Relaxed point defects in Nb3S4 (Pnnm)

Each is one defect in a periodic cell, named by the atoms that it adds and removes. Nearby atoms may have rearranged, and its site needn't be the most stable one. Unless it was free, the lattice is the bulk crystal's, which may come from another functional.

One interstitial He atom (HeNb24S32, net moment 0.3 μB), relaxed in r2SCAN+rVV10 with the lattice free:
57
Lattice="0.0017 5.8122 6.5831 -12.8733 -5.816 0 -25.75 -23.2564 0" pbc="T T T"
S -24.055 -21.446 0.014
S -27.407 -19.369 0.014
S -11.2 -9.799 0.007
S -14.512 -7.76 0.007
Nb -25.732 -17.494 0.141
Nb -12.853 -5.881 0.141
S -33.795 -24.323 1.649
S -30.541 -22.308 1.649
S -27.348 -22.217 1.618
Nb -28.965 -20.348 1.632
S -24.114 -18.598 1.618
Nb -22.495 -14.655 1.626
S -20.919 -12.695 1.65
S -17.667 -10.679 1.65
S -14.474 -10.588 1.624
Nb -16.09 -8.719 1.626
S -11.239 -6.97 1.624
Nb -9.621 -3.027 1.632
Nb -19.294 -14.594 1.797
Nb -6.419 -2.964 1.797
Nb -25.728 -17.508 3.111
Nb -12.857 -5.867 3.111
S -24.071 -15.616 3.249
S -14.515 -7.758 3.249
Nb -35.384 -23.386 3.278
S -27.371 -19.403 3.256
S -30.557 -19.317 3.291
Nb -28.953 -17.449 3.275
S -20.905 -15.692 3.288
Nb -22.506 -11.741 3.275
S -17.68 -7.682 3.288
S -8.029 -4.058 3.291
S -11.215 -3.971 3.256
Nb -3.201 0.011 3.278
Nb -32.167 -20.41 4.764
Nb -19.292 -8.78 4.764
S -27.327 -16.487 4.933
He -25.729 -14.595 4.939
Nb -22.528 -14.648 4.926
S -24.132 -12.703 4.933
S -20.933 -12.707 4.901
S -17.653 -10.668 4.901
Nb -16.057 -8.727 4.926
S -14.409 -4.822 4.931
Nb -9.664 -3.019 4.925
S -11.3 -1.112 4.931
S -8.06 -1.084 4.901
S -4.775 0.966 4.901
Nb -3.172 2.901 4.925
S -30.623 -19.361 6.557
Nb -28.993 -17.456 6.568
Nb -22.466 -11.735 6.568
S -20.836 -9.83 6.557
S -17.746 -7.726 6.559
Nb -16.116 -5.81 6.565
Nb -9.593 -0.124 6.565
S -7.963 1.792 6.559
